Relaxed structures from a DFT study of the CsCl-type NiAl(110) / 12.1 N atoms per nm² / CsCl-type NiAl(110) junction

They can include metastable forms and reference structures, such as a clean host or a free molecule. Learned potentials proposed many of the starting structures, and made any amorphous part.

The stack (Al55N7Ni55), relaxed in r2SCAN under constraints:
117
Lattice="7.0148 0 0 2.3382 8.267 0 0 0 36" pbc="T T F"
Ni 3.507 0 6.5
Al 5.846 0.827 6.5
Ni 1.169 1.653 6.5
Al 3.507 2.48 6.5
Ni 5.846 3.307 6.5
Al 1.169 4.133 6.5
Ni 3.507 4.96 6.5
Al 5.846 5.787 6.5
Ni 8.184 6.614 6.5
Al 3.507 7.44 6.5
Ni 0 0 8.525
Al 2.338 0.827 8.525
Ni 4.676 1.653 8.525
Al 7.015 2.48 8.525
Ni 2.338 3.307 8.525
Al 4.676 4.133 8.525
Ni 7.015 4.96 8.525
Al 2.338 5.787 8.525
Ni 4.676 6.614 8.525
Al 7.015 7.44 8.525
Ni 3.529 0.004 10.543
Al 5.857 0.832 10.531
Ni 1.163 1.672 10.535
Al 3.495 2.498 10.548
Ni 5.846 3.31 10.531
Ni 3.505 4.976 10.539
Al 8.18 4.153 10.556
Al 5.872 5.79 10.569
Ni 8.215 6.616 10.55
Al 3.532 7.443 10.552
Ni 0.029 0.025 12.521
Al 2.329 0.827 12.515
Ni 4.666 1.681 12.515
Al 4.681 4.159 12.511
Al 7.077 7.467 12.547
Al 6.993 2.506 12.557
Ni 2.3 3.362 12.579
Al 2.392 5.801 12.601
Ni 4.756 6.61 12.595
Ni 7.063 4.969 12.657
Ni 3.543 0.051 14.397
Ni 1.169 1.678 14.397
Ni 5.793 3.341 14.449
Ni 3.612 4.948 14.537
Ni 8.266 6.688 14.456
Ni 5.868 0.862 14.566
Al 3.508 2.518 14.556
Ni 3.523 7.445 14.575
Ni 1.225 4.134 14.839
Al 5.933 5.801 14.784
Al 2.049 0.627 16.3
Al 6.909 2.642 16.482
Al 7.053 7.53 16.45
Al 2.366 5.681 16.579
Al 4.78 4.439 16.746
N 6.045 5.872 16.79
N 1.226 4.079 16.991
N 3.446 0.209 17.475
N 0.835 1.363 17.496
N 8.395 6.976 17.63
N 5.444 2.979 17.674
N 3.668 5.419 17.88
Al 7.343 5.377 18.116
Al 4.98 6.749 18.145
Al 4.316 1.646 18.293
Al 1.707 2.853 18.361
Al 6.958 0.086 18.534
Al 5.821 3.312 19.693
Al 3.283 5.083 19.714
Ni 8.143 6.761 20.074
Al 3.396 0.042 20.234
Ni 3.272 2.578 20.196
Ni 8.015 4.209 20.246
Ni 5.86 5.809 20.218
Ni 5.552 0.989 20.315
Ni 0.96 1.615 20.303
Ni 3.588 7.41 20.332
Ni 4.533 4.196 21.868
Al 6.908 0.054 22.077
Ni 2.265 5.82 22.083
Al 4.477 1.765 22.237
Ni 6.785 2.582 22.156
Al 2.16 3.322 22.173
Al 6.914 5.035 22.204
Al 4.634 6.604 22.238
Ni 6.958 7.494 22.207
Ni 2.227 0.841 22.259
Al 3.399 4.99 24.128
Al 3.402 0.04 24.209
Ni 5.734 0.876 24.162
Al 1.012 1.706 24.185
Ni 3.333 2.517 24.231
Al 5.683 3.377 24.156
Ni 8.057 4.176 24.189
Ni 5.764 5.845 24.237
Al 8.101 6.653 24.183
Ni 3.387 7.487 24.165
Al 6.891 0.044 26.207
Ni 2.214 0.871 26.207
Al 4.552 1.697 26.207
Ni 6.891 2.524 26.207
Al 2.214 3.351 26.207
Ni 4.552 4.178 26.207
Al 6.891 5.004 26.207
Ni 2.214 5.831 26.207
Al 4.552 6.658 26.207
Ni 6.891 7.484 26.207
Al 3.383 0.044 28.232
Ni 5.722 0.871 28.232
Al 1.045 1.697 28.232
Ni 3.383 2.524 28.232
Al 5.722 3.351 28.232
Ni 8.06 4.178 28.232
Al 3.383 5.004 28.232
Ni 5.722 5.831 28.232
Al 8.06 6.658 28.232
Ni 3.383 7.484 28.232

The stack (Al57N7Ni57), relaxed in r2SCAN under constraints:
121
Lattice="7.0148 0 0 2.3382 8.267 0 0 0 36" pbc="T T F"
Ni 3.507 0 6.5
Al 5.846 0.827 6.5
Ni 1.169 1.653 6.5
Al 3.507 2.48 6.5
Ni 5.846 3.307 6.5
Al 1.169 4.133 6.5
Ni 3.507 4.96 6.5
Al 5.846 5.787 6.5
Ni 8.184 6.614 6.5
Al 3.507 7.44 6.5
Ni 0 0 8.525
Al 2.338 0.827 8.525
Ni 4.676 1.653 8.525
Al 7.015 2.48 8.525
Ni 2.338 3.307 8.525
Al 4.676 4.133 8.525
Ni 7.015 4.96 8.525
Al 2.338 5.787 8.525
Ni 4.676 6.614 8.525
Al 7.015 7.44 8.525
Al 3.495 2.483 10.52
Ni 5.829 3.308 10.539
Al 8.171 4.139 10.527
Ni 3.518 4.967 10.535
Al 5.858 5.788 10.543
Al 3.528 7.439 10.542
Ni 3.515 0 10.558
Al 5.845 0.83 10.554
Ni 1.161 1.649 10.558
Ni 8.2 6.624 10.553
Ni 4.606 1.698 12.498
Ni 2.28 3.312 12.475
Ni 7.025 4.97 12.547
Ni 4.731 6.603 12.548
Ni 2.431 8.229 12.536
Al 2.362 0.856 12.642
Al 6.932 2.457 12.59
Al 4.628 4.114 12.614
Al 2.374 5.774 12.586
Al 7.096 7.475 12.6
Ni 5.791 0.835 14.403
Al 1.243 4.094 14.504
Ni 1.017 1.648 14.57
Ni 3.355 2.444 14.567
Al 5.905 5.772 14.576
Al 3.589 7.383 14.573
Ni 5.925 8.175 14.578
Ni 5.797 3.372 14.652
Ni 3.543 4.924 14.693
Ni 8.271 6.59 14.663
Al 4.773 1.761 16.279
Ni 9.26 8.234 16.314
Al 2.275 0.893 16.439
Al 7.261 2.717 16.604
Al 2.263 5.457 16.843
Al 6.879 7.355 16.815
Al 4.988 4.486 16.956
N 3.788 0.696 17.546
N 5.955 5.966 17.602
N 0.847 1.2 17.72
N 5.603 2.801 17.678
N 8.107 3.983 17.812
N 8.491 6.932 17.799
N 3.588 4.984 18.072
Al 7.366 5.522 18.736
Al 2.591 3.7 18.949
Al 4.665 6.332 18.891
Al 2.417 8.139 18.896
Al 4.637 1.684 19.002
Ni 2.376 0.919 19.09
Al 7.112 2.663 19.056
Ni 6.047 0.944 20.744
Ni 3.724 7.499 20.817
Ni 3.719 0.134 20.906
Ni 3.441 2.612 20.864
Ni 5.834 3.43 20.949
Ni 8.189 4.339 20.888
Ni 5.998 5.902 20.93
Ni 1.234 1.807 20.976
Al 8.271 6.802 21.004
Al 3.674 5.027 21.051
Al 4.805 1.812 22.748
Al 0.196 0.208 22.835
Ni 2.526 0.973 22.918
Al 2.394 3.438 22.895
Al 7.111 5.102 22.94
Al 4.848 6.8 22.895
Ni 7.087 2.664 22.953
Ni 4.777 4.293 23.028
Ni 2.478 5.97 22.951
Ni 7.18 7.604 22.984
Al 3.641 0.177 24.942
Ni 5.972 0.994 24.888
Al 1.3 1.819 24.916
Ni 3.644 2.637 24.902
Al 8.325 6.784 24.948
Ni 3.644 7.623 24.921
Al 5.975 3.464 24.961
Ni 1.297 4.294 24.951
Al 3.63 5.131 24.954
Ni 5.977 5.966 24.957
Al 0.132 0.17 26.954
Ni 2.47 0.996 26.954
Al 4.809 1.823 26.954
Ni 7.147 2.65 26.954
Al 2.47 3.476 26.954
Ni 4.809 4.303 26.954
Al 7.147 5.13 26.954
Ni 2.47 5.956 26.954
Al 4.809 6.783 26.954
Ni 7.147 7.61 26.954
Al 3.639 0.17 28.979
Ni 5.978 0.996 28.979
Al 1.301 1.823 28.979
Ni 3.639 2.65 28.979
Al 5.978 3.476 28.979
Ni 1.301 4.303 28.979
Al 3.639 5.13 28.979
Ni 5.978 5.956 28.979
Al 8.316 6.783 28.979
Ni 3.639 7.61 28.979

The stack (Al52N7Ni52), relaxed in r2SCAN under constraints:
111
Lattice="7.0148 0 0 2.3382 8.267 0 0 0 36" pbc="T T F"
Ni 3.507 0 6.5
Al 5.846 0.827 6.5
Ni 1.169 1.653 6.5
Al 3.507 2.48 6.5
Ni 5.846 3.307 6.5
Al 1.169 4.133 6.5
Ni 3.507 4.96 6.5
Al 5.846 5.787 6.5
Ni 8.184 6.614 6.5
Al 3.507 7.44 6.5
Ni 0 0 8.525
Al 2.338 0.827 8.525
Ni 4.676 1.653 8.525
Al 7.015 2.48 8.525
Ni 2.338 3.307 8.525
Al 4.676 4.133 8.525
Ni 7.015 4.96 8.525
Al 2.338 5.787 8.525
Ni 4.676 6.614 8.525
Al 7.015 7.44 8.525
Ni 3.506 0.001 10.523
Al 5.847 0.819 10.547
Ni 1.195 1.652 10.496
Ni 3.515 4.956 10.534
Al 3.488 7.435 10.549
Al 3.519 2.485 10.559
Ni 5.848 3.315 10.551
Al 1.176 4.134 10.558
Al 5.831 5.787 10.589
Ni 8.144 6.612 10.567
Al 2.329 0.822 12.526
Al 7.078 2.439 12.467
Al 2.303 5.772 12.519
Ni 4.688 1.621 12.599
Ni 2.393 3.292 12.627
Al 4.697 4.141 12.56
Al 6.928 7.439 12.581
Ni 9.315 8.246 12.613
Ni 7.047 4.928 12.669
Ni 4.557 6.648 12.654
Ni 1.16 1.572 14.44
Ni 6.164 3.324 14.374
Ni 3.369 4.932 14.423
Ni 8.064 6.465 14.444
Ni 3.394 0.163 14.552
Al 5.773 5.803 14.632
Al 5.862 0.748 14.692
Al 3.814 2.582 14.735
Al 3.42 7.401 14.955
Al 8.071 4.235 15.467
N 5.451 2.32 15.82
N 4.351 5.928 15.865
N 8.692 7.526 15.914
N 2.762 3.602 16.002
Al 2.312 1.658 16.59
Ni 5.288 7.345 16.713
Ni 4.551 0.899 16.806
Ni 0.275 0.629 16.877
N 7.271 4.616 17.202
Al 3.673 4.829 17.184
Al 6.203 3.006 17.411
Al 7.909 6.692 17.445
N 2.476 5.808 18.327
N 4.77 3.869 18.354
Ni 6.042 5.629 18.578
Al 3.573 7.434 18.612
Ni 1.337 1.754 18.744
Al 1.32 4.24 18.705
Ni 6.003 0.806 18.839
Al 3.802 2.27 18.767
Ni 5.992 8.135 18.781
Al 4.884 4.129 20.334
Al 2.538 5.762 20.455
Al 7.259 7.324 20.542
Al 7.07 2.392 20.619
Ni 4.895 6.598 20.65
Al 2.48 0.767 20.705
Ni 2.419 3.228 20.682
Ni 4.766 1.542 20.825
Ni 7.207 4.868 20.778
Ni 2.564 8.205 20.778
Ni 3.678 4.874 22.477
Ni 5.961 3.26 22.607
Ni 8.365 6.529 22.619
Al 6.007 0.745 22.712
Ni 1.296 1.588 22.684
Al 3.634 2.428 22.694
Al 1.329 4.058 22.698
Al 5.996 5.721 22.676
Al 3.695 7.341 22.682
Ni 6.033 8.18 22.682
Al 2.493 0.75 24.681
Ni 4.831 1.577 24.681
Al 7.169 2.404 24.681
Ni 2.493 3.231 24.681
Al 4.831 4.057 24.681
Ni 7.169 4.884 24.681
Al 2.493 5.711 24.681
Ni 4.831 6.537 24.681
Al 7.169 7.364 24.681
Ni 2.493 8.191 24.681
Al 6 0.75 26.706
Ni 1.324 1.577 26.706
Al 3.662 2.404 26.706
Ni 6 3.231 26.706
Al 1.324 4.057 26.706
Ni 3.662 4.884 26.706
Al 6 5.711 26.706
Ni 8.339 6.537 26.706
Al 3.662 7.364 26.706
Ni 6 8.191 26.706

The stack (Al56N7Ni56), relaxed in r2SCAN under constraints:
119
Lattice="7.0148 0 0 2.3382 8.267 0 0 0 36" pbc="T T F"
Ni 3.507 0 6.5
Al 5.846 0.827 6.5
Ni 1.169 1.653 6.5
Al 3.507 2.48 6.5
Ni 5.846 3.307 6.5
Al 1.169 4.133 6.5
Ni 3.507 4.96 6.5
Al 5.846 5.787 6.5
Ni 8.184 6.614 6.5
Al 3.507 7.44 6.5
Ni 0 0 8.525
Al 2.338 0.827 8.525
Ni 4.676 1.653 8.525
Al 7.015 2.48 8.525
Ni 2.338 3.307 8.525
Al 4.676 4.133 8.525
Ni 7.015 4.96 8.525
Al 2.338 5.787 8.525
Ni 4.676 6.614 8.525
Al 7.015 7.44 8.525
Al 5.846 0.816 10.533
Al 3.477 2.486 10.545
Ni 5.814 3.29 10.527
Ni 3.518 4.976 10.53
Ni 8.21 6.605 10.522
Ni 3.502 0.003 10.552
Ni 1.165 1.647 10.551
Al 8.167 4.134 10.567
Al 5.862 5.766 10.558
Al 3.523 7.439 10.567
Ni 4.657 1.621 12.509
Al 6.967 2.48 12.538
Al 7.061 7.389 12.509
Al 2.339 0.851 12.615
Ni 2.25 3.311 12.588
Al 4.607 4.095 12.563
Al 2.335 5.769 12.56
Ni 4.731 6.551 12.581
Ni 9.348 8.263 12.585
Ni 6.994 4.937 12.677
Ni 5.935 8.118 14.425
Ni 0.979 1.614 14.539
Ni 3.47 2.462 14.544
Ni 5.768 3.351 14.494
Al 3.59 7.376 14.522
Al 5.684 0.903 14.589
Ni 3.464 4.939 14.577
Ni 8.252 6.627 14.576
Al 1.218 4.022 14.764
Al 5.855 5.762 14.859
Al 2.546 1.063 16.226
Ni 0.159 0.089 16.364
Al 6.981 2.447 16.628
Al 4.537 4.2 16.654
Al 2.125 5.547 16.777
Al 6.83 7.396 16.785
N 8.083 3.953 17.084
N 5.729 5.87 17.095
N 8.518 7.146 17.505
N 3.743 0.626 17.559
N 5.596 3.064 17.742
N 3.369 4.88 18.028
Al 6.651 4.588 18.124
Al 2.208 3.421 18.542
Al 4.474 6.401 18.465
Ni 2.204 0.786 18.712
Al 4.672 1.767 18.71
Al 6.967 0.015 18.768
N 7.172 5.223 19.725
Ni 3.221 2.373 20.547
Al 3.484 4.784 20.508
Ni 5.705 0.761 20.627
Ni 0.94 1.543 20.556
Ni 5.592 5.824 20.586
Al 8.053 6.62 20.558
Ni 3.484 7.29 20.581
Ni 5.767 8.218 20.622
Ni 5.654 3.267 20.667
Ni 1.131 3.897 20.663
Al 6.995 0.029 22.548
Al 4.587 1.701 22.506
Ni 2.278 5.79 22.541
Ni 2.266 0.848 22.588
Ni 6.939 2.48 22.643
Al 2.272 3.291 22.637
Al 6.928 4.934 22.583
Al 4.645 6.663 22.613
Ni 7.012 7.436 22.625
Ni 4.592 4.182 22.675
Al 3.456 0.035 24.603
Ni 5.784 0.848 24.583
Al 1.117 1.678 24.614
Ni 3.466 2.497 24.611
Al 5.789 3.328 24.625
Ni 8.122 4.159 24.623
Al 3.446 4.997 24.618
Ni 5.808 5.826 24.615
Al 8.149 6.635 24.602
Ni 3.459 7.483 24.606
Al 6.969 0.035 26.63
Ni 2.293 0.861 26.63
Al 4.631 1.688 26.63
Ni 6.969 2.515 26.63
Al 2.293 3.341 26.63
Ni 4.631 4.168 26.63
Al 6.969 4.995 26.63
Ni 2.293 5.821 26.63
Al 4.631 6.648 26.63
Ni 6.969 7.475 26.63
Al 3.462 0.035 28.655
Ni 5.8 0.861 28.655
Al 1.123 1.688 28.655
Ni 3.462 2.515 28.655
Al 5.8 3.341 28.655
Ni 8.138 4.168 28.655
Al 3.462 4.995 28.655
Ni 5.8 5.821 28.655
Al 8.138 6.648 28.655
Ni 3.462 7.475 28.655

The stack (Al55N7Ni55), relaxed in r2SCAN under constraints:
117
Lattice="7.0148 0 0 2.3382 8.267 0 0 0 36" pbc="T T F"
Ni 3.507 0 6.5
Al 5.846 0.827 6.5
Ni 1.169 1.653 6.5
Al 3.507 2.48 6.5
Ni 5.846 3.307 6.5
Al 1.169 4.133 6.5
Ni 3.507 4.96 6.5
Al 5.846 5.787 6.5
Ni 8.184 6.614 6.5
Al 3.507 7.44 6.5
Ni 0 0 8.525
Al 2.338 0.827 8.525
Ni 4.676 1.653 8.525
Al 7.015 2.48 8.525
Ni 2.338 3.307 8.525
Al 4.676 4.133 8.525
Ni 7.015 4.96 8.525
Al 2.338 5.787 8.525
Ni 4.676 6.614 8.525
Al 7.015 7.44 8.525
Ni 1.184 1.666 10.529
Al 3.529 2.472 10.546
Ni 5.857 3.309 10.534
Ni 3.506 4.96 10.53
Ni 8.17 6.616 10.527
Ni 5.837 8.256 10.528
Al 5.853 0.825 10.563
Al 8.183 4.139 10.559
Al 5.834 5.788 10.572
Al 3.492 7.45 10.56
Al 2.352 0.838 12.53
Al 7.026 2.466 12.527
Al 4.672 4.124 12.52
Al 2.329 5.798 12.506
Al 7.009 7.449 12.522
Ni 0 0.004 12.623
Ni 4.703 1.637 12.59
Ni 2.367 3.295 12.553
Ni 4.634 6.653 12.612
Ni 7.004 4.964 12.653
Ni 3.552 0.062 14.412
Ni 1.152 1.567 14.411
Ni 5.807 3.243 14.394
Ni 3.502 4.992 14.379
Ni 8.227 6.69 14.396
Al 1.256 4.036 14.611
Ni 3.52 2.497 14.712
Al 5.768 5.855 14.667
Ni 5.864 0.834 14.917
Ni 3.481 7.466 14.945
Al 2.472 0.974 16.431
Al 7.048 2.518 16.474
Al 4.657 4.105 16.488
N 8.147 4.128 16.506
Al 2.297 5.678 16.466
Al 6.995 7.424 16.471
N 5.808 5.792 16.583
N 1.195 1.634 17.646
N 8.263 6.706 17.629
Al 0.052 0.006 17.741
N 3.566 0.072 17.664
N 5.798 3.211 17.672
N 3.465 4.877 17.694
Ni 4.747 1.608 17.76
Ni 2.331 3.28 17.827
Al 7.001 4.931 17.767
Al 4.666 6.654 17.795
Al 3.578 0.024 19.576
Al 1.228 1.678 19.577
Al 5.831 3.26 19.58
Al 3.5 4.916 19.591
Al 8.211 6.612 19.572
Ni 5.935 0.79 19.911
Ni 3.526 2.469 19.904
Ni 8.114 4.176 19.932
Ni 5.87 5.777 19.929
Ni 3.569 7.426 19.863
Ni 2.379 0.813 21.688
Ni 7.039 2.469 21.695
Ni 4.696 4.124 21.7
Ni 2.359 5.78 21.695
Ni 7.05 7.436 21.707
Al 4.708 1.645 21.798
Al 2.359 3.297 21.791
Al 7.032 4.956 21.845
Al 4.697 6.61 21.82
Al 2.385 8.252 21.806
Ni 5.877 0.819 23.788
Al 1.201 1.644 23.767
Ni 3.537 2.479 23.789
Al 5.872 3.297 23.775
Ni 1.199 4.119 23.802
Al 3.531 4.953 23.771
Ni 5.867 5.784 23.81
Al 8.213 6.607 23.777
Ni 3.535 7.433 23.807
Al 5.875 8.264 23.773
Ni 2.367 0.821 25.809
Al 4.705 1.647 25.809
Ni 7.043 2.474 25.809
Al 2.367 3.301 25.809
Ni 4.705 4.127 25.809
Al 7.043 4.954 25.809
Ni 2.367 5.781 25.809
Al 4.705 6.608 25.809
Ni 7.043 7.434 25.809
Al 2.367 8.261 25.809
Ni 5.874 0.821 27.834
Al 1.198 1.647 27.834
Ni 3.536 2.474 27.834
Al 5.874 3.301 27.834
Ni 1.198 4.127 27.834
Al 3.536 4.954 27.834
Ni 5.874 5.781 27.834
Al 8.212 6.608 27.834
Ni 3.536 7.434 27.834
Al 5.874 8.261 27.834

One of the parted halves (Al23Ni27), relaxed in r2SCAN with the first 20 atoms held:
50
Lattice="7.0148 0 0 2.3382 8.267 0 0 0 36" pbc="T T F"
Ni 3.507 0 6.5
Al 5.846 0.827 6.5
Ni 1.169 1.653 6.5
Al 3.507 2.48 6.5
Ni 5.846 3.307 6.5
Al 1.169 4.133 6.5
Ni 3.507 4.96 6.5
Al 5.846 5.787 6.5
Ni 8.184 6.614 6.5
Al 3.507 7.44 6.5
Ni 0 0 8.525
Al 2.338 0.827 8.525
Ni 4.676 1.653 8.525
Al 7.015 2.48 8.525
Ni 2.338 3.307 8.525
Al 4.676 4.133 8.525
Ni 7.015 4.96 8.525
Al 2.338 5.787 8.525
Ni 4.676 6.614 8.525
Al 7.015 7.44 8.525
Al 5.846 0.829 10.534
Al 3.508 2.479 10.534
Al 8.182 4.136 10.54
Ni 3.512 4.952 10.546
Al 5.846 5.787 10.547
Ni 8.179 6.622 10.546
Al 3.51 7.439 10.54
Ni 1.169 1.654 10.559
Ni 5.845 3.31 10.557
Ni 5.847 8.264 10.557
Ni 4.677 1.654 12.513
Ni 2.317 3.319 12.52
Ni 7.019 4.966 12.54
Ni 4.672 6.609 12.541
Ni 2.359 8.256 12.52
Al 2.358 0.846 12.593
Al 6.996 2.462 12.593
Al 4.663 4.115 12.596
Al 2.338 5.788 12.56
Al 7.028 7.46 12.596
Ni 5.826 0.841 14.476
Ni 1.17 1.655 14.473
Ni 3.528 2.469 14.476
Ni 5.857 3.319 14.488
Ni 3.511 4.986 14.481
Ni 8.18 6.591 14.481
Ni 5.835 8.257 14.488
Al 1.23 4.104 14.646
Al 5.846 5.788 14.638
Al 3.448 7.472 14.647

One of the parted halves (Al32N7Ni28), relaxed in r2SCAN with the first 20 atoms held:
67
Lattice="7.0148 0 0 2.3382 8.267 0 0 0 36" pbc="T T F"
Al 0.02 0.03 25.815
Ni 2.358 0.856 25.815
Al 4.697 1.683 25.815
Ni 7.035 2.51 25.815
Al 2.358 3.336 25.815
Ni 4.697 4.163 25.815
Al 7.035 4.99 25.815
Ni 2.358 5.816 25.815
Al 4.697 6.643 25.815
Ni 7.035 7.47 25.815
Al 3.527 0.03 27.84
Ni 5.866 0.856 27.84
Al 1.189 1.683 27.84
Ni 3.527 2.51 27.84
Al 5.866 3.336 27.84
Ni 1.189 4.163 27.84
Al 3.527 4.99 27.84
Ni 5.866 5.816 27.84
Al 8.204 6.643 27.84
Ni 3.527 7.47 27.84
N 3.976 5.028 15.659
N 5.437 2.139 15.846
Al 5.57 5.913 15.87
N 5.777 7.753 15.893
Al 3.914 3.224 16.01
Al 5.157 0.289 16.14
Al 7.077 3.055 16.081
Al 1.831 0.372 16.232
N 1.807 2.265 16.161
N 7.117 4.931 16.191
Al 2.498 5.774 16.444
N 2.355 7.712 16.371
Ni 4.859 1.967 17.86
Al 2.287 2.761 17.992
N 2.236 4.708 17.988
Al 7.345 5.257 18.046
Al 9.202 8.201 18.248
Al 3.449 5.028 19.487
Ni 1.117 1.531 19.644
Al 5.851 8.24 19.597
Al 5.893 3.283 19.66
Ni 5.796 5.755 19.784
Ni 8.112 6.718 19.818
Ni 3.564 2.406 19.91
Ni 1.182 4.059 19.869
Ni 3.649 7.377 19.895
Ni 5.678 0.899 19.952
Al 0.018 0.008 21.712
Ni 7.031 2.499 21.738
Ni 4.674 4.165 21.692
Al 7.048 5.021 21.741
Ni 2.388 5.783 21.707
Ni 2.36 0.827 21.775
Al 2.347 3.298 21.784
Al 4.725 6.614 21.822
Ni 6.997 7.515 21.84
Al 4.678 1.704 21.898
Al 3.516 0.033 23.818
Ni 5.886 0.845 23.817
Al 1.18 1.682 23.783
Ni 3.506 2.523 23.837
Al 5.869 3.346 23.769
Ni 1.184 4.166 23.791
Al 3.527 4.99 23.771
Ni 5.886 5.814 23.804
Al 8.217 6.634 23.775
Ni 3.515 7.476 23.784

One of the parted halves (Al23NNi27), relaxed in r2SCAN with the first 20 atoms held:
51
Lattice="7.0148 0 0 2.3382 8.267 0 0 0 36" pbc="T T F"
Ni 3.507 0 6.5
Al 5.846 0.827 6.5
Ni 1.169 1.653 6.5
Al 3.507 2.48 6.5
Ni 5.846 3.307 6.5
Al 1.169 4.133 6.5
Ni 3.507 4.96 6.5
Al 5.846 5.787 6.5
Ni 8.184 6.614 6.5
Al 3.507 7.44 6.5
Ni 0 0 8.525
Al 2.338 0.827 8.525
Ni 4.676 1.653 8.525
Al 7.015 2.48 8.525
Ni 2.338 3.307 8.525
Al 4.676 4.133 8.525
Ni 7.015 4.96 8.525
Al 2.338 5.787 8.525
Ni 4.676 6.614 8.525
Al 7.015 7.44 8.525
Al 5.849 0.827 10.546
Al 3.513 2.471 10.542
Al 8.169 4.136 10.546
Ni 3.505 4.96 10.518
Al 5.851 5.773 10.543
Ni 8.175 6.618 10.51
Al 3.498 7.448 10.533
Ni 5.848 8.246 10.531
Ni 1.163 1.659 10.586
Ni 5.851 3.296 10.586
Ni 4.708 1.64 12.534
Ni 2.282 3.332 12.504
Al 2.326 5.791 12.529
Ni 4.673 6.61 12.494
Ni 2.368 8.26 12.542
Al 2.39 0.83 12.555
Al 4.622 4.126 12.553
Ni 6.997 4.94 12.589
Al 7.046 7.452 12.566
Al 7.007 2.459 12.685
Ni 3.544 2.581 14.437
Ni 3.636 0.1 14.465
Ni 3.514 5.048 14.476
Ni 8.216 6.611 14.46
Ni 6.023 1.004 14.578
Ni 1.49 1.514 14.612
Ni 5.667 3.589 14.585
Al 5.845 5.954 14.643
Al 3.511 7.45 14.637
Al 1.247 4.099 14.655
N 7.047 2.506 14.978

One of the parted halves (Al32N6Ni28), relaxed in r2SCAN with the first 20 atoms held:
66
Lattice="7.0148 0 0 2.3382 8.267 0 0 0 36" pbc="T T F"
Al 0.02 0.03 25.815
Ni 2.358 0.856 25.815
Al 4.697 1.683 25.815
Ni 7.035 2.51 25.815
Al 2.358 3.336 25.815
Ni 4.697 4.163 25.815
Al 7.035 4.99 25.815
Ni 2.358 5.816 25.815
Al 4.697 6.643 25.815
Ni 7.035 7.47 25.815
Al 3.527 0.03 27.84
Ni 5.866 0.856 27.84
Al 1.189 1.683 27.84
Ni 3.527 2.51 27.84
Al 5.866 3.336 27.84
Ni 1.189 4.163 27.84
Al 3.527 4.99 27.84
Ni 5.866 5.816 27.84
Al 8.204 6.643 27.84
Ni 3.527 7.47 27.84
N 5.211 2.414 15.896
N 5.73 7.981 15.904
Al 5.105 0.541 16.128
Al 1.814 0.668 16.115
Al 5.42 6.152 16.088
N 1.771 2.563 16.223
Al 6.905 3.233 16.17
Al 3.688 3.522 16.198
N 3.761 5.359 16.184
N 6.839 5.039 16.294
N 2.374 8.218 16.369
Al 2.716 6.468 17.221
Ni 4.846 2.144 17.908
Al 7.273 5.333 18.031
Al 2.105 2.685 18.136
Al 6.894 0.551 18.213
Ni 8.389 6.75 19.456
Ni 3.744 7.371 19.517
Al 3.529 0.091 19.568
Al 6 3.332 19.73
Al 3.586 5.021 19.69
Ni 1.271 4.196 19.808
Ni 1.15 1.6 19.878
Ni 3.597 2.591 19.916
Ni 5.933 5.856 19.86
Ni 5.63 0.984 19.994
Al 0.082 0.003 21.594
Ni 2.355 5.825 21.736
Al 4.706 6.679 21.745
Ni 7.081 7.487 21.715
Ni 2.412 0.847 21.815
Ni 7.006 2.515 21.841
Al 2.333 3.319 21.801
Ni 4.72 4.21 21.768
Al 7.071 5.015 21.777
Al 4.663 1.735 21.922
Al 3.547 0.02 23.793
Ni 5.91 0.836 23.798
Al 1.199 1.67 23.794
Al 5.862 3.351 23.813
Ni 1.184 4.16 23.814
Al 3.52 5.006 23.775
Ni 5.868 5.827 23.778
Al 8.212 6.649 23.77
Ni 3.519 7.473 23.752
Ni 3.507 2.532 23.861

One of the parted halves (Al32N6Ni28), relaxed in r2SCAN with the first 20 atoms held:
66
Lattice="7.0148 0 0 2.3382 8.267 0 0 0 36" pbc="T T F"
Ni 3.507 0 6.5
Al 5.846 0.827 6.5
Ni 1.169 1.653 6.5
Al 3.507 2.48 6.5
Ni 5.846 3.307 6.5
Al 1.169 4.133 6.5
Ni 3.507 4.96 6.5
Al 5.846 5.787 6.5
Ni 8.184 6.614 6.5
Al 3.507 7.44 6.5
Ni 0 0 8.525
Al 2.338 0.827 8.525
Ni 4.676 1.653 8.525
Al 7.015 2.48 8.525
Ni 2.338 3.307 8.525
Al 4.676 4.133 8.525
Ni 7.015 4.96 8.525
Al 2.338 5.787 8.525
Ni 4.676 6.614 8.525
Al 7.015 7.44 8.525
Al 5.831 0.842 10.547
Al 3.509 2.467 10.545
Ni 3.51 4.934 10.508
Ni 8.178 6.643 10.511
Al 3.533 7.428 10.542
Ni 3.512 0 10.563
Ni 1.165 1.647 10.554
Ni 5.839 3.309 10.551
Al 8.16 4.137 10.551
Al 5.848 5.785 10.569
Ni 2.323 3.306 12.512
Al 2.326 5.779 12.46
Ni 2.362 8.232 12.478
Al 2.359 0.854 12.617
Ni 4.639 1.673 12.61
Al 7.003 2.419 12.592
Al 4.662 4.104 12.59
Ni 6.968 4.961 12.633
Ni 4.717 6.61 12.62
Al 7.036 7.473 12.598
Ni 3.487 5.067 14.437
Ni 5.909 0.748 14.511
Ni 5.831 3.169 14.543
Al 1.19 4.039 14.524
Ni 8.208 6.512 14.492
Al 3.439 7.504 14.508
Ni 3.554 0.011 14.623
Ni 3.361 2.629 14.645
Ni 1.188 1.618 14.688
Al 5.878 5.826 14.817
Al 4.66 4.081 16.365
Al 2.367 5.75 16.415
Ni 4.388 1.749 16.491
Al 7.41 7.728 16.482
Al 2.362 0.526 16.62
Al 6.851 2.215 16.61
N 5.813 5.483 16.922
N 5.868 0.925 17.5
Al 2.554 3.076 17.451
N 3.382 4.72 17.657
N 7.804 3.307 17.781
Al 7.269 4.994 17.829
N 8.242 6.518 17.753
Al 4.512 6.097 18.009
N 3.98 7.795 18.048
Al 9.223 7.975 18.273
